Relaxed structures: amorphous SiO2/HfO2 with an oxide layer of 50% Cs and 50% Zr

Each slab has the added oxide between SiO2 below and HfO2 above. Learned potentials melted, quenched and relaxed it. DFT then relaxed only its middle, for up to 12 steps.

A slab (Cs4Hf24O106Si24Zr4), relaxed in r2SCAN:
162
Lattice="10.5 0 0 0 10.5 0 0 0 30" pbc="T T F"
O 7.487 4.775 5.277
O 4.785 4.361 5.386
O 6.222 2.207 5.549
O 2.153 3.563 5.746
O 9.976 4.324 5.71
O 9.567 6.902 5.742
Si 6.265 3.812 5.835
O 0.274 1.742 6.036
Si 8.825 5.439 6.04
O 1.538 8.068 5.962
O 9.984 9.557 6.131
O 6.051 10.086 6.109
O 8.296 1.01 6.202
Si 0.625 3.317 6.28
Si 3.409 4.463 6.269
O 2.889 5.972 6.291
O 4.306 8.141 6.366
Si 6.728 1.001 6.533
Si 10.488 8.053 6.48
Si 9.77 0.587 6.623
Si 2.859 7.511 6.73
Si 5.507 8.925 7.112
O 6.395 3.799 7.455
O 8.242 5.737 7.526
O 6.797 7.999 7.55
O 0.604 3.731 7.834
O 3.838 4.085 7.803
O 0.049 7.833 8.132
O 9.853 0.628 8.23
O 6.477 1.127 8.161
Si 7.15 6.618 8.343
O 2.609 7.785 8.314
O 4.895 9.647 8.43
Si 5.287 4.387 8.465
O 5.663 5.964 8.531
Si 5.289 0.554 9.12
Si 1.28 7.198 9.109
O 4.191 1.719 9.337
Si 0.908 3.979 9.373
O 0.862 5.62 9.354
Si 9.853 1.338 9.79
O 5.834 3.793 9.831
O 2.321 3.428 9.888
O 10.265 2.933 9.965
O 7.288 6.912 9.965
O 5.677 0.061 10.593
O 8.437 1.214 10.608
Si 3.408 2.475 10.579
O 4.362 6.889 10.644
O 1.731 7.636 10.612
O 0.379 0.486 10.743
Si 5.948 6.83 10.997
O 2.762 1.301 11.402
Si 5.815 3.845 11.436
Si 2.897 6.763 11.492
O 4.336 3.243 11.684
O 2.383 5.365 11.908
O 6.131 5.413 11.857
O 6.251 8.207 11.866
Si 1.435 0.665 11.985
O 6.883 2.815 12.048
Si 5.826 9.793 11.981
Si 7.866 1.503 12.134
Cs 9.605 8.09 12.148
O 1.852 9.686 12.456
O 7.059 0.124 12.624
O 3.268 7.614 12.868
O 4.533 9.888 12.957
O 1.044 1.494 13.302
O 8.868 1.744 13.327
Si 3.096 9.143 13.34
Cs 1.879 5.313 14.722
Zr 10.281 1.493 14.82
Cs 6.221 7.412 14.779
O 9.702 7.379 14.846
O 2.779 9.251 14.893
O 9.63 10.087 15.149
Cs 6.508 0.69 15.484
O 9.914 3.399 15.453
Si 9.621 8.59 15.859
O 1.003 1.167 16.499
O 4.595 3.068 16.547
O 7.45 5.683 16.647
O 8.212 8.53 16.741
Zr 2.231 10.049 16.693
O 3.994 0.41 16.764
Hf 8.985 4.378 16.848
O 4.456 6.15 16.88
O 0.465 8.543 16.894
O 7.435 3.11 17.186
Zr 5.689 4.601 17.162
Zr 4.171 1.881 18.119
O 9.883 5.699 18.223
O 2.661 8.574 18.257
O 5.776 8.571 18.256
O 9.652 3.187 18.437
Hf 7.575 7.568 18.357
O 2.328 0.613 18.618
O 6.104 0.94 18.556
O 2.373 6.06 18.621
Hf 0.78 7.426 18.649
O 9.472 0.642 18.678
Hf 4.226 7.172 18.662
O 2.571 3.134 18.833
O 6.104 6.091 18.773
Hf 7.87 1.932 18.893
Hf 0.785 1.954 18.97
O 5.318 3.564 18.97
O 9.424 8.057 19.025
Hf 5.882 9.944 19.997
Hf 2.337 4.724 20.1
Hf 9.567 4.716 20.074
O 7.522 8.819 20.083
O 7.809 3.491 20.171
O 0.879 8.774 20.187
Hf 9.421 9.748 20.157
Hf 2.618 9.832 20.161
Hf 6.212 4.785 20.263
O 4.253 8.64 20.283
O 0.671 3.476 20.397
O 4.214 0.762 20.523
O 4.205 5.755 20.492
O 0.698 6.026 20.55
O 0.737 0.775 20.617
O 7.734 0.755 20.616
O 7.898 5.989 20.562
O 2.494 4.831 22.244
O 5.997 4.828 22.243
O 9.492 4.83 22.242
O 2.499 10.081 22.248
O 5.992 10.079 22.242
O 9.493 10.079 22.245
O 2.494 2.108 22.441
O 5.992 2.107 22.441
O 9.494 2.106 22.439
O 2.495 7.359 22.439
O 5.995 7.356 22.437
O 9.495 7.358 22.439
Hf 0.744 0.995 22.73
Hf 4.243 0.993 22.73
Hf 7.742 0.994 22.727
Hf 0.744 6.246 22.726
Hf 4.244 6.244 22.725
Hf 7.743 6.244 22.725
Hf 2.494 3.581 23.829
Hf 5.994 3.581 23.83
Hf 9.493 3.582 23.827
Hf 2.496 8.83 23.831
Hf 5.995 8.831 23.827
Hf 9.495 8.831 23.83
O 0.741 4.878 24.2
O 4.245 4.876 24.201
O 7.744 4.878 24.203
O 0.743 10.127 24.205
O 4.247 10.126 24.207
O 7.741 10.127 24.201
O 0.743 2.436 24.254
O 4.242 2.435 24.256
O 7.744 2.436 24.252
O 0.745 7.685 24.253
O 4.246 7.683 24.252
O 7.745 7.685 24.251

A slab (Cs4Hf24O106Si24Zr4), relaxed in r2SCAN:
162
Lattice="10.5 0 0 0 10.5 0 0 0 30" pbc="T T F"
O 8.751 1.072 5.295
O 0.899 1.515 5.412
O 9.747 3.645 5.503
O 7.981 8.925 5.572
O 6.188 0.344 5.773
O 3.649 1.097 5.827
O 9.071 6.394 5.779
Si 9.928 2.061 5.883
Si 7.746 10.481 6.012
O 7.373 4.471 6.151
Si 8.949 4.845 6.284
Si 2.13 1.106 6.41
Si 8.864 7.868 6.454
O 10.311 8.581 6.533
Si 5.07 1.144 6.625
O 5.533 2.681 6.791
O 1.906 10.106 6.987
Si 6.373 3.944 7.302
O 9.815 1.931 7.512
O 2.064 2.247 7.544
O 8.029 0.079 7.618
O 5.334 5.141 7.643
Si 0.784 9.171 7.67
O 9.45 4.824 7.841
O 8.181 7.773 7.939
O 4.922 0.519 8.125
O 1.421 7.861 8.356
Si 9.256 0.728 8.45
O 7.304 3.575 8.595
O 10.433 10.126 8.682
O 3.167 4.187 8.792
Si 4.35 5.271 8.911
Si 2.384 2.801 9.007
O 3.718 6.763 8.991
Si 8.538 4.496 9.15
Si 7.93 7.443 9.475
Si 2.416 7.552 9.607
Si 4.681 0.935 9.723
O 0.963 2.922 9.691
O 7.904 5.86 9.717
O 3.276 1.75 9.816
O 8.726 1.153 9.895
O 5.215 4.947 10.208
O 6.567 7.957 10.207
O 9.172 8.096 10.294
O 2.8 8.909 10.349
O 5.757 1.945 10.458
O 9.35 3.982 10.465
O 4.709 10.213 10.712
O 1.621 6.681 10.771
Si 0.207 3.262 11.031
Si 8.963 1.068 11.482
Si 5.225 4.927 11.794
Si 6.288 7.797 11.811
Si 9.205 8.513 11.844
Si 3.633 9.389 11.759
O 10.209 1.997 11.89
Si 6.114 2.109 12.045
O 1.187 4.02 12.027
O 9.339 10.102 12.029
O 7.661 1.597 12.244
O 6.158 3.729 12.305
O 3.711 4.861 12.347
O 6.006 6.258 12.289
Si 1.484 7.237 12.316
O 5.063 8.618 12.397
O 7.765 8.098 12.522
O 10.448 7.797 12.576
O 3.067 0.109 12.696
O 2.667 8.215 12.697
Si 2.277 4.584 13.091
O 5.295 1.492 13.255
Cs 8.678 4.984 13.376
O 1.595 6.031 13.418
Zr 3.635 0.941 14.423
O 2.542 3.737 14.392
Cs 7.579 10.312 14.691
Cs 4.347 6.795 14.854
O 4.213 9.844 15.436
O 2.017 1.362 15.551
O 7.569 3.071 15.899
O 4.41 2.308 15.993
O 8.241 5.894 16.008
Hf 2.328 3.152 16.399
O 0.423 3.826 16.406
Cs 1.019 9.326 16.423
O 6.396 8.229 16.615
Zr 9.037 4.11 16.873
Zr 6.039 2.541 17.042
O 3.558 4.744 16.991
O 6.513 0.449 17.234
Zr 4.878 9.49 17.301
Hf 7.735 7.057 17.49
O 3.327 0.001 18.148
O 3.533 7.653 18.162
O 8.785 2.682 18.307
O 6.039 4.243 18.281
O 8.981 5.537 18.369
O 9.085 8.276 18.443
Hf 4.343 5.594 18.521
O 2.271 2.621 18.656
O 6.14 6.758 18.802
O 5.877 1.898 19.081
Hf 7.224 0.377 19.231
O 5.643 9.551 19.279
O 9.371 0.375 19.36
O 2.4 5.62 19.438
Hf 2.49 0.769 19.727
O 1.364 9.406 19.828
Hf 2.414 7.595 19.864
Hf 9.487 2.42 20.11
Hf 6.182 3.444 20.234
O 4.359 4.372 20.239
Hf 9.671 9.055 20.171
O 0.292 4.118 20.283
Hf 9.413 5.608 20.268
Hf 2.355 3.726 20.362
Hf 6.164 8.001 20.376
O 8.076 4.101 20.52
O 0.408 7.129 20.642
O 7.711 9.384 20.609
O 0.879 1.722 20.736
O 7.634 1.718 20.785
O 3.8 1.826 20.767
O 7.879 6.899 20.805
O 4.211 7.373 20.772
O 2.453 0.223 22.387
O 5.957 0.222 22.388
O 9.451 0.228 22.39
O 2.451 5.471 22.392
O 5.952 5.473 22.39
O 9.459 5.479 22.395
O 2.454 2.749 22.584
O 5.956 2.749 22.584
O 9.454 2.756 22.581
O 2.454 7.998 22.586
O 5.956 7.999 22.584
O 9.456 8.005 22.583
Hf 0.702 1.638 22.87
Hf 4.204 1.636 22.871
Hf 7.706 1.637 22.873
Hf 0.704 6.886 22.878
Hf 4.204 6.885 22.875
Hf 7.706 6.888 22.874
Hf 2.453 4.221 23.975
Hf 5.955 4.22 23.973
Hf 9.455 4.222 23.976
Hf 2.455 9.472 23.972
Hf 5.956 9.472 23.973
Hf 9.455 9.474 23.974
O 0.703 0.267 24.342
O 4.204 0.264 24.344
O 7.703 0.265 24.348
O 4.203 5.514 24.348
O 7.702 5.514 24.345
O 0.702 3.072 24.399
O 4.205 3.072 24.398
O 7.706 3.073 24.401
O 0.704 5.515 24.354
O 0.704 8.326 24.402
O 4.205 8.323 24.398
O 7.706 8.323 24.401

A slab (Cs4Hf24O106Si24Zr4), relaxed in r2SCAN:
162
Lattice="10.5 0 0 0 10.5 0 0 0 31" pbc="T T F"
O 8.5 3.417 5.44
O 6.526 1.433 5.958
Si 7.221 2.867 6.359
O 3.839 0.305 6.528
O 5.876 3.805 6.572
Si 9.366 3.855 6.829
Si 5.399 0.698 6.925
O 0.466 3.497 7.049
O 9.153 5.465 6.982
O 6.089 9.77 7.192
O 1.533 9.385 7.379
Si 2.679 0.043 7.676
O 8.234 2.994 7.712
O 3.312 3.668 7.673
O 7.688 7.738 7.77
O 1.906 1.447 7.908
Si 4.943 3.433 7.883
Si 1.785 3.06 7.974
O 5.182 1.82 8.115
Si 8.811 6.591 8.103
O 10.291 7.312 8.295
Si 6.584 8.789 8.36
Si 1.046 8.331 8.558
O 2.461 7.602 9.001
O 5.242 8.067 8.982
O 3.459 9.999 9.022
O 5.672 4.279 9.063
O 8.081 5.749 9.3
O 7.314 9.8 9.409
O 1.367 3.552 9.471
Si 3.756 8.474 9.553
O 0.505 9.265 9.772
Si 6.884 4.815 10.036
Si 1.034 3.291 11.029
O 7.623 3.66 10.951
Si 7.688 9.97 10.97
O 10.054 2.685 11.12
O 5.898 5.613 11.121
O 3.164 5.97 11.128
O 8.053 1.025 11.15
O 3.913 8.741 11.152
Si 0.045 8.769 11.233
O 0.562 7.208 11.277
O 4.332 3.488 11.372
O 8.93 8.979 11.36
O 2.086 2.214 11.621
Si 8.549 2.47 11.622
Si 4.434 5.096 11.689
O 6.36 9.634 11.819
O 1.063 4.695 11.851
Si 1.694 6.192 11.895
O 4.293 0.807 12.05
Si 4.781 9.739 12.145
Si 3.597 2.27 12.203
O 0.826 9.691 12.301
O 8.536 2.446 13.272
O 4.348 5.262 13.311
O 1.982 6.813 13.351
O 4.542 9.105 13.607
O 3.602 2.768 13.742
Cs 7.402 5.213 13.797
Si 0.61 10.191 13.839
O 0.328 1.286 13.857
Si 9.726 2.338 14.436
Zr 2.992 8.171 14.397
O 9.934 9.293 14.42
Si 3.9 4.212 14.537
O 7.914 7.626 14.647
O 1.972 9.848 14.637
O 10.207 3.858 14.65
O 2.483 4.622 15.254
Si 9.222 8.134 15.31
O 5.067 4.093 15.562
O 10.321 6.86 15.752
O 9.312 1.701 15.897
Zr 0.723 4.92 16.081
O 3.365 7.638 16.202
Cs 3.337 1.597 16.51
O 9.047 8.749 16.822
Cs 6.299 7.812 16.928
Cs 7.034 3.386 17.213
O 0.159 3.399 17.275
Si 10.055 1.886 17.398
O 0.802 0.945 17.823
O 1.065 5.909 17.943
Hf 10.09 7.418 17.873
O 8.494 6.129 18.106
Zr 3.078 8.343 18.09
O 4.348 9.865 18.091
O 1.187 8.79 18.199
O 8.921 1.578 18.528
O 3.263 6.903 19.562
Zr 1.238 0.183 19.652
O 3.014 1.462 19.669
O 6.302 1.545 19.708
O 6.309 6.809 19.834
O 6.533 9.524 19.82
O 6.406 4.33 19.883
O 2.965 4.35 19.911
O 9.929 4.429 19.936
O 10.062 7.017 19.874
O 9.822 9.786 19.889
Hf 4.694 0.248 20.023
Hf 8.058 0.379 19.986
Hf 1.194 5.512 20.031
Hf 8.145 5.699 20.033
O 2.878 9.46 19.996
Hf 4.731 5.573 20.331
O 0.871 1.779 20.961
Hf 2.866 2.812 21.246
Hf 6.387 2.894 21.332
O 8.266 1.814 21.359
Hf 9.886 3.099 21.432
Hf 6.45 8.194 21.369
Hf 9.929 8.369 21.403
O 1.348 6.906 21.498
O 8.204 7.094 21.52
Hf 2.937 8.111 21.471
O 4.629 1.776 21.558
O 1.194 4.209 21.82
O 8.136 4.315 21.832
O 4.666 6.976 21.762
O 1.158 9.503 21.828
O 4.73 9.546 21.764
O 8.167 9.598 21.828
O 4.693 4.254 21.851
O 2.925 3.134 23.5
O 6.422 3.137 23.502
O 9.928 3.141 23.498
O 2.927 8.385 23.491
O 6.427 8.389 23.495
O 9.926 8.391 23.499
O 2.928 0.412 23.693
O 6.429 0.416 23.688
O 9.928 0.417 23.685
O 2.926 5.659 23.687
O 6.428 5.664 23.69
O 9.925 5.668 23.696
Hf 1.173 4.549 23.982
Hf 4.676 4.545 23.981
Hf 8.177 4.551 23.983
Hf 1.177 9.799 23.977
Hf 4.678 9.799 23.977
Hf 8.178 9.8 23.978
Hf 2.927 1.882 25.084
Hf 6.428 1.882 25.083
Hf 9.928 1.884 25.08
Hf 2.928 7.133 25.075
Hf 6.428 7.135 25.078
Hf 9.928 7.138 25.084
O 1.179 8.428 25.45
O 4.676 8.427 25.449
O 1.176 0.734 25.506
O 4.68 0.736 25.505
O 8.178 0.734 25.506
O 1.173 3.176 25.456
O 4.673 3.178 25.46
O 8.179 3.176 25.453
O 1.179 5.987 25.507
O 4.677 5.986 25.501
O 8.175 5.988 25.512
O 8.176 8.43 25.451

A slab (Cs4Hf24O106Si24Zr4), relaxed in r2SCAN:
162
Lattice="10.5 0 0 0 10.5 0 0 0 30" pbc="T T F"
O 1.021 2.878 5.384
O 8.848 3.365 5.364
O 9.662 0.844 5.514
O 3.728 3.622 5.549
O 8.934 8.699 5.511
O 1.872 5.429 5.571
O 8.555 5.945 5.593
O 6.349 4.383 5.845
O 5.6 1.878 5.852
Si 10.038 2.383 5.904
Si 2.183 3.877 5.979
Si 7.954 4.515 6.11
O 3.03 7.819 6.198
Si 8.817 10.15 6.246
Si 5.149 3.364 6.297
Si 9.135 7.288 6.312
O 4.617 9.996 6.366
O 7.244 10.468 6.363
Si 1.817 6.752 6.526
O 0.26 7.228 6.49
Si 5.798 0.552 6.742
Si 4.233 8.568 7.033
O 5.679 7.827 7.228
O 10.024 2.492 7.531
O 2.139 3.711 7.6
O 8.171 4.303 7.725
O 8.223 7.359 7.671
O 9.385 9.998 7.747
O 4.959 3.397 7.925
O 2.187 6.271 8.037
O 5.723 0.973 8.324
Si 6.803 7.678 8.397
Si 9.48 3.697 8.473
O 3.749 8.803 8.547
O 1.15 9.013 8.544
O 0.044 4.913 8.576
Si 1.66 4.864 8.632
Si 10.202 9.527 9.028
Si 5.347 2.342 9.087
O 2.472 0.596 9.251
O 6.335 6.361 9.268
Si 2.516 9.469 9.314
O 6.976 8.889 9.481
O 9.428 8.267 9.833
O 6.591 2.578 10.048
O 9.072 3.318 9.972
O 2.518 5.094 10.004
O 4.101 2.328 10.102
O 10.345 0.089 10.248
Si 2.613 1.767 10.328
O 1.405 2.9 10.321
Si 8.033 8.483 10.68
O 2.736 9.117 10.845
Si 7.763 3.233 10.924
Si 6.314 6.02 10.855
O 7.197 4.729 11.278
Si 3.104 5.576 11.421
O 4.752 5.844 11.373
O 7.245 7.267 11.474
O 8.489 9.535 11.825
Si 10.053 10.157 11.826
O 2.46 1.65 11.985
Si 1.573 3.084 11.998
O 2.326 6.87 12.021
O 8.142 2.286 12.155
Si 2.222 8.528 12.277
O 0.597 8.967 12.28
O 2.616 4.305 12.363
O 10.119 0.923 12.739
O 0.259 3.248 12.89
Cs 9.919 6.17 13.063
Cs 5.789 0.604 13.295
Si 9.336 2.373 13.415
O 3.052 8.992 13.511
O 8.522 3.739 14.025
Cs 2.086 1.119 14.928
O 9.362 1.574 14.888
O 5.895 4.592 15.641
Cs 4.337 7.32 15.566
Zr 7.925 4.347 15.824
O 9.968 5.16 15.78
O 5.267 1.792 16.027
O 7.253 10.323 16.469
Zr 8.998 0.74 16.66
O 2.866 3.35 16.813
O 0.243 10.12 16.844
O 7.921 6.142 16.94
O 7.953 2.726 16.994
Zr 4.83 3.54 16.954
O 3.667 10.005 17.065
Hf 5.484 0.376 17.323
Zr 10.145 6.058 17.424
O 1.31 7.37 17.58
Hf 1.857 9.58 17.952
O 4.31 1.948 18.497
O 6.271 4.312 18.522
O 1.06 4.767 18.534
O 9.208 7.675 18.558
O 1.674 1.079 18.694
O 9.317 1.398 18.657
O 3.736 4.813 18.728
Hf 2.414 2.949 18.789
O 8.966 4.739 18.807
O 6.244 8.231 18.759
Hf 7.489 6.607 18.881
O 3.347 8.115 18.893
O 6.562 1.025 18.995
Hf 7.735 2.837 19.117
Hf 2.379 6.362 19.105
O 0.946 9.527 19.81
Hf 0.027 0.995 20.161
Hf 4.87 8.096 20.202
Hf 5.057 1.409 20.346
O 0.944 2.911 20.305
Hf 5.091 4.643 20.298
Hf 10.298 4.612 20.327
Hf 10.011 8.187 20.336
O 6.135 6.323 20.403
O 0.857 6.514 20.387
O 3.65 2.953 20.711
O 6.304 2.992 20.666
O 4.313 10.015 20.651
O 8.964 2.97 20.756
O 3.65 6.387 20.786
O 8.799 6.47 20.773
O 9.109 9.969 20.788
O 4.897 1.2 22.432
O 10.145 1.197 22.413
O 4.895 4.698 22.431
O 10.145 4.692 22.416
O 4.898 8.194 22.43
O 10.145 8.197 22.414
O 2.369 1.196 22.619
O 7.616 1.193 22.616
O 2.371 4.692 22.622
O 7.616 4.694 22.61
O 2.372 8.197 22.621
O 7.617 8.193 22.607
Hf 3.487 2.944 22.917
Hf 8.734 2.944 22.894
Hf 3.488 6.445 22.915
Hf 8.736 6.444 22.894
Hf 3.486 9.947 22.914
Hf 8.734 9.943 22.893
Hf 0.893 1.194 24.002
Hf 6.152 1.192 24.014
Hf 0.897 4.691 24.004
Hf 6.153 4.693 24.011
Hf 0.897 8.195 24.002
Hf 6.154 8.191 24.009
O 2.045 2.941 24.439
O 4.858 2.948 24.391
O 7.301 2.945 24.427
O 10.102 2.943 24.369
O 2.043 6.444 24.431
O 4.857 6.445 24.39
O 7.301 6.444 24.425
O 10.104 6.445 24.369
O 2.042 9.944 24.435
O 4.857 9.947 24.386
O 7.3 9.938 24.427
O 10.101 9.949 24.368

A slab (Cs4Hf24O106Si24Zr4), relaxed in r2SCAN:
162
Lattice="10.5 0 0 0 10.5 0 0 0 30" pbc="T T F"
O 0.058 4.29 5.214
O 0.013 8.662 5.206
O 9.067 2.102 5.322
O 8.322 10.027 5.284
O 1.52 6.485 5.456
O 8.272 7.332 5.479
O 2.578 8.879 5.545
O 6.614 1.457 5.603
O 2.605 4.09 5.579
O 8.034 4.657 5.676
Si 9.26 3.594 5.883
Si 1.286 8.006 5.934
Si 9.034 8.709 5.855
Si 8.101 0.973 5.958
Si 1.323 4.971 5.953
O 4.821 10.1 5.969
O 4.25 2.17 6.063
O 4.728 7.453 6.1
O 4.949 4.838 6.401
Si 3.943 8.838 6.396
Si 5.319 1.043 6.459
Si 3.852 3.66 6.491
Si 8.076 6.075 6.483
Si 5.199 6.271 7.106
O 6.773 6.34 7.367
O 9.481 3.463 7.5
O 1.049 8.034 7.546
O 9.126 8.83 7.48
O 8.233 0.871 7.581
O 1.112 4.947 7.581
O 9.29 6.03 7.564
O 5.707 0.946 8.049
O 3.565 8.89 7.975
O 3.523 3.583 8.051
Si 10.117 4.784 8.204
Si 10.39 8.672 8.482
O 4.507 6.543 8.553
O 0.173 10.24 8.637
Si 7.152 0.854 8.8
O 1.491 1.993 8.828
Si 3.578 7.771 9.194
Si 2.603 3.049 9.297
Si 1.156 0.548 9.647
O 2.217 6.966 9.625
O 8.087 2.058 9.713
O 9.757 4.855 9.72
O 10.353 7.908 9.943
O 6.861 10.438 10.123
O 2.314 10.17 10.181
O 3.763 2.543 10.282
O 1.706 4.045 10.277
Cs 6.545 5.125 10.543
O 4.267 8.092 10.645
O 0.043 1.092 10.753
Si 1.104 7.23 10.782
Si 0.275 4.45 10.906
Si 9.198 1.91 10.96
O 5.97 2.134 11.509
Si 6.806 0.728 11.599
O 9.815 3.338 11.627
O 0.515 5.898 11.59
Si 4.378 2.4 11.748
O 1.918 7.921 12
O 8.3 1.137 12.086
Si 3.55 7.839 12.108
O 3.787 1.074 12.438
O 4.146 3.778 12.552
O 4.051 6.378 12.637
O 6.082 10.288 12.683
O 3.97 8.947 13.194
Si 4.563 10.451 13.337
Si 4.181 5.045 13.647
Cs 1.572 2.459 13.982
Cs 7.17 7.683 14.422
O 5.505 5.035 14.532
O 4.524 0.47 14.807
O 3.025 4.961 14.765
O 0.886 0.116 15.343
Cs 0.915 7.734 15.451
O 8.656 10.244 16.25
O 4.214 2.783 16.398
Hf 4.331 4.801 16.489
Hf 10.298 0.848 16.624
O 5.842 9.528 16.636
Zr 4.478 0.832 16.801
O 0.803 2.628 16.847
O 5.723 6.321 16.835
O 3.153 6.497 17.121
O 8.162 7.511 17.183
O 3.253 9.563 17.167
Zr 4.626 8.01 17.367
Hf 7.688 9.357 17.688
O 0.645 0.236 18.323
O 5.891 4.185 18.346
O 5.816 1.189 18.383
Zr 7.211 6.053 18.366
O 3.188 1.244 18.5
O 8.647 1.325 18.543
Hf 1.769 2.927 18.496
O 8.456 4.312 18.465
O 3.324 4.405 18.487
O 1.028 7.879 18.637
O 0.815 4.799 18.737
O 6.212 8.146 18.727
Hf 7.311 2.735 18.996
Hf 2.18 9.611 18.951
Hf 2.186 6.207 19.091
O 3.625 7.982 19.245
O 8.883 9.375 19.387
O 8.772 6.444 19.697
O 0.309 2.56 19.809
Hf 9.959 0.684 20.032
Hf 4.613 1.102 20.083
O 5.879 6.094 20.077
Hf 4.667 4.408 20.151
Zr 9.79 4.632 20.201
Hf 10.048 7.915 20.214
Hf 5.246 8.046 20.519
O 5.853 2.668 20.552
O 0.771 9.518 20.645
O 3.13 10.349 20.607
O 3.26 2.793 20.695
O 5.873 9.972 20.712
O 8.255 3.135 20.8
O 0.744 6.349 20.776
O 3.198 5.683 20.852
O 8.817 0.459 21.695
O 0.871 1.054 21.909
O 0.636 4.165 22
O 3.843 8.36 21.968
O 8.916 5.295 22.083
O 9.088 8.126 22.139
O 5.5 4.509 22.199
O 6.404 7.884 22.28
Hf 2.007 2.678 22.445
Hf 6.991 2.991 22.466
Hf 7.433 9.729 22.548
Hf 2.293 9.833 22.48
O 6.296 1.069 22.62
Hf 1.899 5.94 22.702
O 1.441 7.909 22.816
O 3.32 1.229 22.972
Hf 7.571 6.413 23.227
Hf 9.991 0.914 23.39
O 8.624 2.409 23.512
O 2.935 4.135 23.451
Hf 9.779 4.222 23.608
Hf 4.779 8.049 23.683
Hf 10.164 8.193 23.849
O 7.501 4.485 23.914
O 3.482 6.463 23.909
O 0.587 2.603 24.033
Hf 4.789 4.722 24.014
O 0.811 9.965 24.001
Hf 4.906 0.82 24.053
O 0.363 5.882 24.093
O 8.813 9.871 24.056
O 3.584 9.611 24.213
O 6.097 9.63 24.174
O 5.868 6.435 24.447
O 5.237 2.77 24.528
O 8.63 7.171 24.62

A slab (Cs4Hf24O106Si24Zr4), relaxed in r2SCAN:
162
Lattice="10.5 0 0 0 10.5 0 0 0 30" pbc="T T F"
O 4.976 3.59 5.414
O 7.311 4.863 5.465
O 5.118 6.359 5.474
O 6.064 8.851 5.526
O 5.819 0.955 5.615
O 8.28 0.032 5.747
O 8.697 2.614 5.72
O 0.345 1.408 5.793
O 3.318 1.573 5.892
Si 5.746 4.946 5.93
O 3.46 8.271 6.129
Si 4.845 2.131 6.166
O 9.864 5.05 6.223
Si 5.002 7.804 6.204
Si 6.719 10.214 6.151
Si 9.296 1.217 6.296
Si 8.514 4.124 6.278
Si 1.825 1.175 6.47
O 1.703 10.051 6.476
O 1.164 7.209 6.681
Si 2.095 8.552 6.956
Si 0.31 5.913 7.255
O 5.679 4.941 7.563
O 5.481 2.404 7.676
O 1.847 2.175 7.758
O 7.958 3.794 7.774
O 5.318 7.782 7.804
O 6.62 9.999 7.788
O 9.252 0.925 7.926
O 1.253 4.799 7.987
Si 6.4 3.652 8.247
O 9.771 6.56 8.28
O 2.117 8.838 8.554
Si 1.799 3.466 8.737
Si 5.643 9.071 8.737
O 8.858 8.914 8.955
O 4.357 10.012 9.055
Si 9.129 0.024 9.248
O 3.29 3.804 9.368
Si 9.35 7.444 9.558
Si 2.817 9.849 9.635
O 6.018 3.81 9.786
O 0.841 2.942 9.936
O 2.42 0.864 10.018
O 10.473 0.311 10.06
O 6.44 8.753 10.108
O 7.879 0.449 10.244
Si 4.53 4.273 10.29
O 0.216 7.551 10.419
O 4.437 5.901 10.539
O 8.187 6.677 10.46
Si 0.987 1.459 10.686
O 2.373 9.07 10.989
Si 7.338 9.693 11.118
Si 1.349 7.935 11.488
O 4.615 3.647 11.799
Si 3.904 6.629 11.9
O 2.28 6.651 11.888
O 8.677 9.096 11.875
Si 7.721 6.422 12.029
O 4.401 8.145 12.127
O 0.896 1.566 12.239
O 6.933 5.017 12.3
O 6.284 10.055 12.301
O 6.752 7.525 12.742
O 0.581 8.421 12.827
Si 5.485 4.487 12.938
O 9.104 6.663 12.863
Cs 3.596 1.097 13.049
Si 5.653 8.69 13.013
Si 9.477 8.259 13.068
O 4.479 5.774 13.169
Cs 8.51 2.002 13.656
O 5.665 3.562 14.198
O 9.191 8.747 14.548
O 5.208 9.098 14.464
Cs 2.459 6.486 15.425
O 5.023 1.352 15.728
Zr 5.073 3.338 16.217
O 8.139 0.259 16.29
Cs 0.959 0.968 16.264
O 5.363 5.337 16.327
Zr 5.154 10.011 16.363
Zr 8.56 8.816 16.463
O 8.515 3.207 16.604
O 3.151 3.52 16.669
O 6.541 8.436 16.684
O 3.309 9.41 16.727
O 8.24 6.443 16.876
Hf 6.247 6.635 17.436
Hf 7.852 1.646 17.781
Hf 9.071 4.757 17.762
O 9.921 9.168 17.785
O 6.133 3.008 17.942
O 6.224 0.128 18.047
O 0.469 4.227 18.079
O 1.402 7.17 18.148
O 4.453 7.265 18.352
Hf 2.401 3.672 18.527
Hf 2.777 8.573 18.528
O 9.633 1.258 18.595
O 3.934 2.422 19.234
O 8.389 3.641 19.276
O 9.439 6.25 19.289
O 6.751 6.307 19.363
O 4.117 9.979 19.381
O 1.598 10.077 19.381
O 1.536 2.263 19.625
O 2.854 5.199 19.621
Hf 10.035 9.919 19.68
O 8.014 9.027 19.834
O 7.293 1.382 19.902
Hf 5.841 2.855 19.945
Zr 1.02 6.393 19.945
Hf 6.154 10.069 19.966
Hf 10.051 2.787 20.144
Hf 3.036 0.874 20.268
Hf 4.465 6.486 20.271
O 2.712 7.606 20.369
Hf 8.237 7.127 20.493
O 0.263 4.588 20.838
O 5.326 4.627 20.789
O 10.348 8.083 20.76
O 5.572 8.167 20.847
O 10.34 0.995 20.94
O 5.091 1.136 20.901
O 3.891 2.91 22.46
O 9.142 2.906 22.459
O 3.893 6.403 22.455
O 9.141 6.408 22.455
O 3.891 9.919 22.452
O 9.139 9.918 22.451
O 6.417 2.905 22.649
O 1.164 9.91 22.649
O 1.166 2.908 22.659
O 1.163 6.405 22.652
O 6.415 6.401 22.656
O 6.413 9.905 22.652
Hf 0.048 1.158 22.944
Hf 5.298 1.155 22.941
Hf 0.05 4.655 22.947
Hf 5.298 4.652 22.946
Hf 0.051 8.158 22.939
Hf 5.304 8.153 22.942
Hf 2.635 2.907 24.046
Hf 7.881 2.903 24.042
Hf 2.636 6.405 24.038
Hf 7.886 6.402 24.041
Hf 2.635 9.91 24.036
Hf 7.886 9.907 24.038
O 3.924 1.158 24.415
O 9.173 1.155 24.416
O 3.926 4.657 24.419
O 9.174 4.657 24.415
O 3.928 8.159 24.408
O 9.178 8.159 24.408
O 1.482 1.155 24.47
O 6.731 1.155 24.467
O 1.485 4.659 24.473
O 6.734 4.651 24.471
O 1.489 8.158 24.461
O 6.739 8.153 24.467
